Relaxed structures from a DFT study of Sb on In's site beside a vacancy of Se in free-standing monolayer InSe

They can include metastable forms and reference structures, such as a clean host or a free molecule. Learned potentials proposed many of the starting structures, and made any amorphous part.

A slab (In71SbSe71, charge +1, net moment 1 μB), relaxed in r2SCAN+rVV10:
143
Lattice="24.0428 0 0 -12.0214 20.8217 0 0 0 21" pbc="T T F"
Se 0.041 2.315 7.712
Se 4.102 2.299 7.753
Se 2.019 5.855 7.77
Se 8.064 2.308 7.881
Se 12.047 2.311 7.916
Se 16.037 2.308 7.935
Se 20.003 2.288 7.893
Se -2.022 5.809 7.878
Se 6.038 5.805 7.866
Se 10.036 5.792 7.912
Se 14.029 5.789 7.932
Se 18.018 5.789 7.919
Se -4.019 9.26 7.925
Se -0.006 9.277 7.872
Se 4.018 9.27 7.898
Se 8.025 9.272 7.916
Se 12.026 9.268 7.935
Se 16.025 9.265 7.94
Se -6.021 12.733 7.939
Se -2.007 12.724 7.918
Se 2.004 12.729 7.911
Se 6.015 12.731 7.93
Se 10.018 12.739 7.938
Se 14.024 12.736 7.938
Se -8.016 16.204 7.908
Se -3.998 16.186 7.909
Se 0.006 16.188 7.92
Se 4.01 16.192 7.929
Se 8.014 16.207 7.924
Se 12.006 16.195 7.881
Se -5.966 19.65 7.851
Se -9.998 19.691 7.9
Se -1.978 19.656 7.911
Se 2.015 19.659 7.927
Se 6.015 19.656 7.914
Se 10.047 19.693 8.012
In 2.08 3.504 8.919
In -1.951 3.436 8.963
In 4.08 0.025 9.099
In 0.063 0.077 9.123
In 6.053 3.482 9.11
In 4.021 6.944 9.133
In 0.022 6.96 9.109
In 14.006 17.35 9.137
In 12.035 0 9.197
In 10.046 3.477 9.183
In 14.031 3.475 9.206
In 18.023 3.485 9.194
In 8.031 6.955 9.176
In 12.026 6.953 9.205
In 16.018 6.953 9.211
In 20.012 6.951 9.188
In -6.018 10.422 9.216
In -2.001 10.412 9.186
In 2.003 10.413 9.171
In 6.017 10.415 9.197
In 10.02 10.422 9.209
In 14.022 10.424 9.217
In -8.02 13.898 9.211
In -4.004 13.882 9.201
In 0.001 13.876 9.195
In 4.004 13.877 9.202
In 8.011 13.893 9.21
In 12.021 13.897 9.203
In -1.997 17.344 9.192
In 2.004 17.344 9.204
In 6.007 17.347 9.208
In 10.025 17.32 9.211
In -5.996 17.357 9.167
In -3.985 20.818 9.163
In 4.014 20.81 9.204
In 7.977 20.818 9.223
In 2.066 3.256 11.709
In 21.862 3.448 11.774
In 4.068 0.042 11.877
Sb 0.068 0.777 11.894
In 6.049 3.485 11.898
In 0.013 6.882 11.886
In 3.971 6.851 11.921
In 13.924 17.425 11.911
In 10.035 3.476 11.968
In 14.024 3.474 11.992
In 18.006 3.482 11.984
In 20.012 6.927 11.975
In 8.018 6.95 11.962
In 12.019 6.953 11.992
In 16.016 6.955 11.998
In -6.02 10.424 12.003
In -1.994 10.384 11.971
In 1.991 10.375 11.956
In 5.992 10.378 11.984
In 10.013 10.424 11.994
In 14.02 10.431 12.003
In -8.044 13.938 11.999
In -4.009 13.877 11.985
In -0.004 13.862 11.981
In 3.995 13.859 11.987
In 8.004 13.892 11.998
In 12.015 13.914 11.993
In -2.011 17.342 11.978
In 1.995 17.337 11.989
In 6.001 17.341 11.995
In -6.018 17.363 11.95
In 10.025 17.382 11.986
In -4.009 20.819 11.952
In -0.001 20.818 11.983
In 4.01 20.803 11.992
In 7.999 20.791 11.998
Se -10.206 19.939 13.003
Se 1.94 5.538 13.084
Se 10.142 19.772 13.115
Se 4.028 2.327 13.173
Se 8.01 2.315 13.216
Se -1.971 5.658 13.154
Se 6 5.767 13.207
Se 10.009 5.784 13.249
Se 0.001 9.162 13.217
Se 3.972 9.163 13.214
Se -4.032 16.2 13.248
Se -8.091 16.316 13.214
Se -6.042 19.676 13.229
Se -2.02 19.663 13.244
Se 12.023 2.311 13.261
Se 16.038 2.304 13.264
Se 20.06 2.312 13.251
Se 14.021 5.786 13.27
Se 18.029 5.781 13.272
Se -3.999 9.229 13.255
Se 8.009 9.249 13.259
Se 12.017 9.265 13.271
Se 16.024 9.264 13.278
Se -2.008 12.694 13.253
Se 1.992 12.679 13.25
Se 6 12.7 13.257
Se 10.018 12.745 13.265
Se -6.034 12.757 13.261
Se 14.015 12.755 13.273
Se -0.013 16.177 13.258
Se 3.999 16.176 13.264
Se 8.023 16.221 13.27
Se 12.021 16.241 13.277
Se 2 19.656 13.262
Se 6.012 19.653 13.288

A slab (In71SbSe71, charge +1, net moment 1 μB), relaxed in HSE06:
143
Lattice="24.2335 0 0 -12.1167 20.9868 0 0 0 21" pbc="T T F"
Se 0.035 2.321 7.751
Se 4.13 2.315 7.754
Se 2.029 5.887 7.781
Se 8.126 2.325 7.879
Se 12.142 2.328 7.911
Se 16.165 2.327 7.93
Se 20.158 2.305 7.883
Se 6.08 5.845 7.869
Se 10.112 5.836 7.907
Se 14.137 5.833 7.924
Se 18.159 5.835 7.914
Se -2.041 5.861 7.864
Se -4.051 9.335 7.917
Se -0.005 9.343 7.876
Se 4.047 9.334 7.899
Se 8.085 9.34 7.912
Se 12.119 9.339 7.927
Se 16.15 9.338 7.93
Se -6.066 12.833 7.929
Se -2.019 12.823 7.914
Se 2.024 12.825 7.91
Se 6.063 12.827 7.927
Se 10.096 12.835 7.932
Se 14.134 12.836 7.929
Se -8.075 16.328 7.898
Se -4.025 16.313 7.905
Se 0.012 16.315 7.917
Se 4.048 16.319 7.928
Se 8.082 16.332 7.923
Se 12.1 16.322 7.881
Se -10.071 19.84 7.889
Se -6.009 19.805 7.851
Se -1.988 19.811 7.906
Se 2.039 19.814 7.923
Se 6.073 19.812 7.919
Se 10.14 19.847 8.016
In -1.984 3.474 8.925
In 2.099 3.523 8.915
In 4.111 0.02 9.073
In 0.079 0.05 9.126
In 6.099 3.504 9.09
In 0.017 7.009 9.092
In 4.049 6.992 9.117
In 2.022 10.493 9.15
In -6.041 17.49 9.14
In 14.123 17.482 9.103
In -4.009 20.981 9.138
In 10.126 3.503 9.156
In 14.142 3.502 9.178
In 18.165 3.512 9.168
In 8.092 7.005 9.152
In 12.118 7.006 9.177
In 16.141 7.009 9.18
In 20.167 7.01 9.157
In -2.017 10.494 9.16
In 6.063 10.493 9.172
In 10.097 10.501 9.181
In 14.13 10.505 9.186
In 18.165 10.505 9.183
In -8.083 14.004 9.179
In -4.034 13.99 9.173
In 0.005 13.984 9.17
In 4.039 13.986 9.178
In 8.075 13.998 9.185
In 12.114 14.003 9.176
In -2.007 17.481 9.166
In 2.026 17.481 9.179
In 6.061 17.483 9.187
In 10.105 17.457 9.196
In 0.02 20.984 9.171
In 4.052 20.975 9.179
In 8.055 20.984 9.2
In 2.093 3.267 11.715
In 21.933 3.591 11.736
In 4.12 0.044 11.865
Sb 0.126 0.697 11.917
In 6.102 3.506 11.893
In 0.012 6.936 11.884
In 3.998 6.9 11.92
In 2.012 10.457 11.949
In -6.06 17.497 11.937
In 14.051 17.536 11.892
In -4.026 20.983 11.941
In 10.117 3.502 11.956
In 14.132 3.504 11.978
In 18.137 3.513 11.975
In 8.079 7 11.952
In 12.11 7.007 11.977
In 16.133 7.014 11.981
In 20.152 7.014 11.961
In -2.01 10.471 11.96
In 6.04 10.457 11.973
In 10.091 10.502 11.981
In 14.127 10.513 11.986
In 18.158 10.516 11.985
In -8.105 14.04 11.982
In -4.039 13.988 11.971
In 0 13.973 11.97
In 4.031 13.97 11.978
In 8.067 13.995 11.987
In 12.109 14.017 11.98
In -2.02 17.479 11.965
In 2.017 17.475 11.979
In 6.057 17.479 11.989
In 10.099 17.516 11.985
In 0.008 20.982 11.97
In 4.049 20.969 11.98
In 8.085 20.963 11.989
Se -10.239 20.059 12.989
Se 1.95 5.58 13.063
Se -2.014 5.756 13.15
Se 10.21 19.908 13.107
Se 4.075 2.335 13.157
Se 8.083 2.33 13.186
Se 12.121 2.328 13.227
Se 16.16 2.325 13.232
Se 20.219 2.344 13.223
Se 6.047 5.807 13.178
Se 10.088 5.828 13.216
Se 14.129 5.833 13.235
Se 18.163 5.836 13.234
Se 0.001 9.24 13.184
Se 4.005 9.235 13.186
Se -4.04 9.323 13.223
Se 8.071 9.318 13.226
Se 12.112 9.337 13.236
Se 16.148 9.341 13.24
Se -2.022 12.799 13.219
Se 2.011 12.782 13.219
Se 6.048 12.796 13.225
Se 10.097 12.84 13.232
Se -6.079 12.859 13.227
Se 14.128 12.853 13.236
Se -4.057 16.327 13.213
Se -0.007 16.306 13.225
Se 4.036 16.306 13.233
Se 8.085 16.336 13.242
Se -8.141 16.429 13.182
Se 12.122 16.363 13.24
Se -6.073 19.828 13.193
Se -2.024 19.817 13.212
Se 2.024 19.813 13.229
Se 6.071 19.817 13.249

A slab (In71SbSe71), relaxed in HSE06:
143
Lattice="24.2335 0 0 -12.1167 20.9868 0 0 0 21" pbc="T T F"
Se 12.117 16.241 7.771
Se -8.048 16.28 7.828
Se 8.048 16.28 7.826
Se 0.001 2.245 7.921
Se 8.046 2.345 7.942
Se 12.118 2.344 7.944
Se 16.189 2.346 7.945
Se 3.994 2.351 7.864
Se 20.24 2.352 7.866
Se -1.988 5.837 7.871
Se 1.987 5.837 7.866
Se 6.034 5.815 7.91
Se 10.088 5.81 7.925
Se 14.147 5.81 7.928
Se 18.199 5.815 7.914
Se -4.025 9.329 7.888
Se 4.025 9.33 7.885
Se 8.064 9.294 7.893
Se 12.118 9.287 7.898
Se 16.171 9.294 7.898
Se -0.001 9.358 7.882
Se -6.043 12.808 7.875
Se 6.043 12.809 7.87
Se 10.085 12.775 7.865
Se 14.15 12.775 7.867
Se -2.017 12.853 7.882
Se 2.017 12.853 7.88
Se -4.036 16.34 7.885
Se 4.037 16.341 7.885
Se 0 16.353 7.894
Se -10.094 19.775 7.868
Se -6.059 19.826 7.864
Se -2.023 19.845 7.91
Se 2.023 19.846 7.91
Se 6.059 19.827 7.864
Se 10.094 19.776 7.869
In 10.103 17.405 9.021
In 14.13 17.406 9.022
In 4.035 0.023 9.082
In 20.197 0.023 9.083
In -3.995 6.988 9.136
In 0.001 7.022 9.149
In 3.995 6.988 9.131
In 10.089 10.449 9.138
In 14.145 10.449 9.14
In -6.046 10.479 9.14
In -2.015 10.517 9.136
In 2.015 10.517 9.133
In 6.046 10.479 9.135
In 12.117 13.937 9.091
In -4.041 14.003 9.133
In 0 14.016 9.139
In 4.041 14.003 9.13
In 8.069 13.96 9.109
In 16.164 13.96 9.112
In -6.07 17.496 9.114
In -2.022 17.509 9.149
In 2.023 17.509 9.149
In 6.071 17.496 9.113
In 12.117 20.897 9.121
In 8.059 0.002 9.159
In 12.117 0.007 9.176
In 16.174 0.002 9.16
In -1.986 3.513 9.208
In 1.988 3.515 9.208
In 5.988 3.487 9.17
In 10.08 3.489 9.193
In 14.155 3.489 9.195
In 18.246 3.487 9.174
In 8.053 6.97 9.163
In 12.117 6.965 9.172
In 16.181 6.969 9.168
In 10.129 17.345 11.802
In 14.104 17.348 11.803
In 4 0.082 11.872
In 20.234 0.081 11.873
In -3.993 7.009 11.934
In 3.992 7.008 11.929
In 10.088 10.446 11.935
In 14.146 10.446 11.938
In -6.051 10.493 11.937
In -2.026 10.55 11.934
In 2.026 10.55 11.932
In 6.051 10.493 11.933
In 12.117 13.919 11.892
In -4.053 14.025 11.931
In 0 14.034 11.938
In 4.053 14.025 11.928
In 8.076 13.968 11.909
In 16.156 13.968 11.912
In -6.097 17.517 11.912
In -2.032 17.522 11.947
In 2.032 17.522 11.947
In 6.098 17.518 11.912
In 8.029 0.016 11.958
In 12.117 0.013 11.974
In 16.204 0.015 11.96
Sb -0.002 0.165 12.026
In 5.859 3.492 11.975
In 10.048 3.485 11.992
In 14.186 3.485 11.994
In 18.376 3.492 11.978
In -1.491 3.582 12.01
In 1.489 3.582 12.01
In 8.042 6.963 11.962
In 12.117 6.96 11.971
In 16.192 6.962 11.966
In 0.001 7.106 11.958
Se -10.176 19.734 13.01
Se 10.174 19.731 13.01
Se 3.713 2.367 13.137
Se 20.522 2.365 13.14
Se 8.11 16.316 13.15
Se 12.117 16.257 13.145
Se 7.959 2.347 13.194
Se 12.117 2.341 13.223
Se 16.275 2.346 13.196
Se 5.995 5.828 13.206
Se 10.076 5.823 13.227
Se 14.157 5.822 13.229
Se 18.239 5.826 13.21
Se -1.983 5.917 13.225
Se 1.985 5.917 13.224
Se 8.059 9.31 13.194
Se 12.116 9.307 13.2
Se 16.174 9.31 13.198
Se -4.028 9.355 13.187
Se 0.001 9.434 13.205
Se 4.028 9.355 13.182
Se -6.062 12.836 13.183
Se 6.062 12.835 13.18
Se 10.093 12.796 13.162
Se 14.14 12.795 13.165
Se -2.029 12.884 13.189
Se 2.031 12.883 13.188
Se -8.11 16.318 13.15
Se -4.076 16.366 13.177
Se 0.001 16.366 13.195
Se 4.077 16.365 13.175
Se -2.05 19.849 13.209
Se 2.05 19.849 13.21
Se -6.156 19.851 13.175
Se 6.156 19.851 13.176

A slab (In71SbSe71, net moment 2 μB), relaxed in HSE06:
143
Lattice="24.2335 0 0 -12.1167 20.9868 0 0 0 21" pbc="T T F"
Se 0 2.345 7.722
Se 4.098 2.298 7.802
Se 20.135 2.298 7.801
Se -2.036 5.889 7.757
Se 2.036 5.889 7.756
Se 0 9.357 7.837
Se 8.096 2.324 7.878
Se 12.117 2.329 7.883
Se 16.137 2.324 7.878
Se 6.077 5.839 7.857
Se 10.104 5.837 7.887
Se 14.129 5.837 7.887
Se 18.156 5.839 7.858
Se -4.056 9.345 7.874
Se 4.055 9.346 7.874
Se 8.088 9.347 7.897
Se 12.117 9.348 7.908
Se 16.145 9.347 7.897
Se -6.075 12.845 7.915
Se -2.026 12.836 7.886
Se 2.026 12.836 7.886
Se 6.075 12.845 7.915
Se 10.103 12.853 7.932
Se 14.13 12.853 7.932
Se -4.049 16.326 7.91
Se 0 16.321 7.898
Se 4.049 16.326 7.911
Se -8.102 16.359 7.934
Se 8.102 16.359 7.934
Se 12.117 16.353 7.923
Se -6.057 19.812 7.885
Se -2.017 19.813 7.893
Se 2.017 19.813 7.893
Se 6.057 19.812 7.886
Se -10.157 19.891 8.071
Se 10.157 19.892 8.072
In 2.042 3.524 8.916
In 22.191 3.524 8.917
In 0 7.005 9.04
In 12.117 -0.001 9.142
In 6.068 3.502 9.1
In 10.103 3.501 9.137
In 14.13 3.501 9.137
In 18.165 3.501 9.101
In 4.043 6.997 9.092
In 8.084 7.007 9.133
In 12.117 7.008 9.148
In 16.149 7.007 9.133
In 20.191 6.997 9.092
In -2.02 10.496 9.119
In 2.02 10.496 9.119
In 0 13.987 9.145
In -4.039 20.98 9.139
In 4.039 20.98 9.14
In 4.087 0.026 9.179
In 20.147 0.027 9.179
In -6.066 10.505 9.152
In 6.066 10.505 9.152
In 10.1 10.512 9.166
In 14.134 10.513 9.166
In -8.084 14.022 9.182
In -4.04 13.993 9.158
In 4.04 13.994 9.158
In 8.083 14.022 9.182
In 12.117 14.028 9.189
In -6.061 17.5 9.173
In -2.02 17.485 9.153
In 2.019 17.485 9.154
In 6.061 17.5 9.174
In 10.119 17.498 9.225
In 14.114 17.498 9.226
In 0.001 0.197 9.283
In 2.002 3.312 11.733
In 22.231 3.312 11.734
In 0.001 6.913 11.834
In 6.059 3.494 11.899
In 10.099 3.499 11.934
In 14.134 3.499 11.934
In 18.175 3.493 11.9
In 4.007 6.919 11.892
In 20.226 6.919 11.893
In 8.076 6.999 11.931
In 12.117 7.004 11.946
In 16.158 6.999 11.932
In -2.009 10.452 11.916
In 2.008 10.452 11.916
In 0 13.965 11.943
In -4.037 20.976 11.94
In 0 20.983 11.94
In 4.037 20.976 11.941
In -6.046 10.471 11.951
In 6.045 10.471 11.95
In 10.095 10.507 11.964
In 14.138 10.507 11.964
In -8.077 14.015 11.982
In -4.031 13.972 11.955
In 4.031 13.972 11.956
In 8.077 14.015 11.982
In 12.117 14.034 11.991
In -6.057 17.489 11.973
In -2.017 17.476 11.951
In 2.017 17.476 11.952
In 6.058 17.49 11.974
In -10.126 17.552 12.012
In 10.126 17.551 12.011
In -8.046 20.981 11.968
In 8.048 20.981 11.969
Sb 0.002 0.903 12.067
Se -1.968 5.642 13.05
Se 1.969 5.641 13.049
Se 0 9.227 13.135
Se 10.165 19.95 13.113
Se -10.164 19.951 13.113
Se 8.07 2.333 13.173
Se 12.116 2.331 13.19
Se 16.163 2.333 13.174
Se 4.021 2.358 13.152
Se 20.212 2.357 13.153
Se 6.047 5.818 13.161
Se 10.092 5.831 13.188
Se 14.141 5.83 13.189
Se 18.187 5.818 13.161
Se -4.013 9.255 13.159
Se 4.013 9.255 13.159
Se 8.073 9.32 13.202
Se 12.117 9.331 13.209
Se 16.16 9.32 13.202
Se -6.051 12.807 13.206
Se -2.012 12.777 13.189
Se 2.011 12.777 13.189
Se 6.051 12.807 13.207
Se 10.097 12.836 13.224
Se 14.137 12.836 13.224
Se -4.032 16.305 13.208
Se 0 16.298 13.2
Se 4.032 16.305 13.208
Se -8.083 16.351 13.235
Se 8.083 16.352 13.235
Se -6.035 19.818 13.231
Se -2.015 19.815 13.195
Se 2.015 19.815 13.196
Se 6.035 19.819 13.231
Se 12.117 16.35 13.278

A slab (In71SbSe71, charge -1, net moment 1 μB), relaxed in r2SCAN+rVV10:
143
Lattice="24.0428 0 0 -12.0214 20.8217 0 0 0 21" pbc="T T F"
Se -2.036 5.881 7.649
Se 19.958 2.269 7.736
Se 2.033 5.862 7.685
Se 4.06 2.259 7.795
Se 8.029 2.303 7.845
Se 12.011 2.313 7.834
Se 15.993 2.304 7.827
Se -0.016 2.402 7.772
Se 6.026 5.793 7.826
Se 10.02 5.798 7.842
Se 14.01 5.801 7.833
Se 18.008 5.802 7.806
Se -4.036 9.296 7.821
Se 0.002 9.293 7.795
Se 4.035 9.289 7.834
Se 8.028 9.288 7.861
Se 12.018 9.292 7.87
Se 16.009 9.292 7.851
Se -2.013 12.75 7.85
Se 2.016 12.748 7.852
Se -6.039 12.769 7.889
Se 6.042 12.767 7.895
Se 10.031 12.78 7.923
Se 14.011 12.78 7.92
Se -4.033 16.213 7.902
Se -0.001 16.2 7.87
Se 4.031 16.211 7.896
Se 8.065 16.267 7.949
Se -6.04 19.666 7.913
Se -2.011 19.659 7.866
Se 2 19.659 7.86
Se 6.026 19.666 7.885
Se -8.064 16.269 7.964
Se 12.03 16.271 7.973
Se -10.118 19.78 8.196
Se 10.107 19.782 8.165
In 21.939 3.57 8.942
In 2.055 3.546 8.967
In -0.009 6.929 8.988
In -3.999 6.952 9.049
In 8.006 -0.002 9.146
In 12.018 0.005 9.124
In 16.03 0.001 9.129
In 6.006 3.466 9.092
In 10.017 3.478 9.114
In 14.011 3.48 9.105
In 18.025 3.468 9.059
In 3.997 6.949 9.071
In 8.014 6.958 9.113
In 12.017 6.963 9.121
In 16.02 6.961 9.098
In -6.024 10.437 9.13
In -2.008 10.417 9.091
In 2.006 10.417 9.097
In 6.022 10.437 9.14
In 0.001 13.882 9.132
In 2.006 17.354 9.147
In 19.983 0.07 9.23
In 10.019 10.448 9.157
In 14.02 10.448 9.153
In -8.026 13.936 9.197
In -4.012 13.892 9.155
In 4.012 13.893 9.155
In 8.028 13.941 9.198
In 12.023 13.95 9.218
In -6.023 17.374 9.217
In -2.007 17.353 9.152
In 6.024 17.379 9.198
In 4.047 0.052 9.282
In 10.049 17.397 9.319
In -0.015 0.321 9.427
In 13.998 17.391 9.351
In 21.984 3.259 11.715
In 2.042 3.256 11.756
In 18.007 3.459 11.845
In -0.004 6.819 11.777
In 20.086 6.846 11.838
In 12.024 -0.002 11.908
In 6.023 3.451 11.877
In 10.021 3.474 11.896
In 14.01 3.476 11.887
In 3.961 6.853 11.859
In 8.008 6.948 11.896
In 12.018 6.956 11.905
In 16.028 6.95 11.881
In -5.992 10.379 11.914
In -1.992 10.357 11.873
In 1.994 10.36 11.879
In 5.996 10.389 11.924
In 10.014 10.434 11.941
In 14.026 10.433 11.937
In 0.004 13.849 11.917
In -3.992 13.853 11.939
In 3.999 13.859 11.938
In -1.995 17.336 11.937
In 2.004 17.339 11.932
In -3.999 20.807 11.932
In 4.006 20.814 11.916
In -8 13.897 11.982
In 8.015 13.919 11.985
In 12.024 13.944 12.005
In -6.003 17.346 12.005
In 6.015 17.356 11.985
In 8.007 20.809 12.015
Sb -0.031 1.258 12.113
In -10.016 17.441 12.129
In 10.052 17.458 12.095
In -8.02 20.773 12.067
Se -1.959 5.596 13.043
Se 1.953 5.606 13.055
Se 6.003 5.777 13.142
Se 18.037 5.778 13.117
Se 0 9.131 13.097
Se -3.979 9.167 13.135
Se 3.982 9.179 13.147
Se 4.053 2.346 13.202
Se 8.032 2.32 13.176
Se 12.02 2.319 13.177
Se 16.006 2.325 13.157
Se 19.97 2.36 13.177
Se 10.014 5.79 13.17
Se 14.027 5.791 13.163
Se 8.01 9.248 13.196
Se 16.032 9.246 13.186
Se 12.021 9.258 13.199
Se -5.986 12.68 13.21
Se -1.985 12.658 13.181
Se 1.995 12.663 13.184
Se 5.999 12.7 13.211
Se 10.014 12.73 13.24
Se 14.031 12.726 13.238
Se -3.972 16.158 13.226
Se 0.007 16.16 13.2
Se 3.99 16.169 13.217
Se -1.979 19.657 13.198
Se 1.994 19.661 13.191
Se 10.072 19.804 13.206
Se -7.974 16.171 13.299
Se 8.003 16.212 13.284
Se -10.022 19.731 13.29
Se -5.936 19.652 13.277
Se 5.958 19.665 13.254
Se 12.02 16.204 13.351

A slab (In71SbSe71, charge -2), relaxed in r2SCAN+rVV10:
143
Lattice="24.0428 0 0 -12.0214 20.8217 0 0 0 21" pbc="T T F"
Se -2.027 5.875 7.593
Se 2.03 5.877 7.589
Se 19.988 2.245 7.745
Se 0.001 9.299 7.75
Se 4.058 2.241 7.756
Se 8.033 2.3 7.8
Se 12.023 2.311 7.792
Se 16.014 2.299 7.803
Se 6.024 5.784 7.775
Se 10.027 5.794 7.79
Se 14.02 5.794 7.789
Se 18.022 5.786 7.775
Se -4.036 9.299 7.771
Se 4.04 9.299 7.772
Se 8.035 9.287 7.806
Se 12.024 9.289 7.824
Se 16.011 9.287 7.807
Se -6.044 12.777 7.85
Se -2.017 12.762 7.805
Se 2.02 12.761 7.804
Se 0.001 16.209 7.832
Se -2.011 19.661 7.827
Se 2.014 19.662 7.826
Se 0.002 2.39 7.862
Se 6.049 12.777 7.851
Se 10.04 12.788 7.901
Se 14.007 12.787 7.897
Se -4.046 16.224 7.877
Se 4.049 16.224 7.881
Se -6.058 19.671 7.909
Se 6.059 19.668 7.901
Se -8.086 16.288 7.974
Se 8.084 16.287 7.961
Se 12.025 16.294 8.005
Se -10.168 19.816 8.305
Se 10.166 19.812 8.308
In 0.003 6.915 8.928
In 5.992 3.45 9.048
In 18.058 3.451 9.045
In 2.102 3.597 8.983
In 21.944 3.593 8.98
In -3.975 6.945 8.999
In 3.979 6.945 8.998
In -2.009 10.423 9.039
In 2.012 10.422 9.039
In 8.001 0.001 9.113
In 12.023 0.002 9.082
In 16.047 -0.002 9.111
In 10.019 3.472 9.066
In 14.026 3.472 9.066
In 8.011 6.952 9.054
In 12.024 6.957 9.07
In 16.035 6.952 9.054
In -6.021 10.439 9.082
In 6.026 10.438 9.083
In 10.023 10.445 9.112
In 14.024 10.446 9.113
In -4.016 13.898 9.117
In 0.002 13.887 9.086
In 4.019 13.896 9.117
In -2.01 17.357 9.116
In 2.01 17.358 9.116
In -8.029 13.943 9.174
In 8.032 13.947 9.173
In 12.026 13.963 9.214
In -6.034 17.385 9.214
In 6.04 17.385 9.212
In 4.035 0.073 9.306
In 20.002 0.078 9.298
In -10.056 17.413 9.403
In 10.053 17.402 9.396
In -0.003 0.408 9.661
In 1.952 3.302 11.747
In 22.093 3.297 11.746
In 0.003 6.83 11.726
In 5.995 3.434 11.834
In 18.056 3.433 11.832
In 10.02 3.467 11.848
In 14.026 3.467 11.848
In -3.942 6.85 11.788
In 3.947 6.851 11.788
In 8.004 6.936 11.836
In 16.043 6.935 11.836
In -1.996 10.366 11.821
In 1.999 10.365 11.821
In 12.024 6.944 11.855
In -5.986 10.373 11.864
In 5.991 10.373 11.865
In 10.015 10.417 11.895
In 14.031 10.419 11.896
In -3.995 13.856 11.901
In 0.002 13.852 11.871
In 3.998 13.853 11.901
In -1.999 17.338 11.9
In 1.999 17.34 11.899
In -3.998 20.808 11.898
In 0.003 20.818 11.865
In 4.006 20.806 11.897
In -7.989 13.877 11.957
In 7.994 13.881 11.956
In 12.025 13.935 12.001
In -6.012 17.353 12.003
In 6.018 17.352 12.001
In -8.04 20.781 12.095
In 8.04 20.782 12.087
In -10.006 17.415 12.182
In 10.004 17.406 12.174
Sb 0.003 1.343 12.368
Se -1.955 5.665 13.036
Se 1.96 5.67 13.039
Se 0.001 9.154 13.035
Se 8.034 2.326 13.13
Se 12.023 2.319 13.13
Se 16.015 2.325 13.126
Se 5.995 5.78 13.073
Se 10.015 5.787 13.116
Se 14.033 5.787 13.117
Se 18.052 5.778 13.073
Se -3.977 9.176 13.086
Se 3.982 9.177 13.086
Se 8.006 9.234 13.14
Se 16.041 9.234 13.138
Se -1.985 12.663 13.135
Se 1.988 12.662 13.137
Se 4.035 2.379 13.175
Se 20.012 2.375 13.178
Se 12.024 9.242 13.153
Se -5.972 12.661 13.176
Se 5.978 12.661 13.174
Se 10.007 12.699 13.206
Se 14.04 12.698 13.211
Se -3.964 16.154 13.196
Se 0.001 16.157 13.161
Se 3.968 16.154 13.19
Se -1.972 19.658 13.161
Se 1.979 19.659 13.16
Se -7.942 16.118 13.301
Se 7.942 16.118 13.308
Se -5.908 19.66 13.263
Se 5.915 19.657 13.264
Se 12.02 16.156 13.386
Se -9.909 19.636 13.411
Se 9.919 19.637 13.388
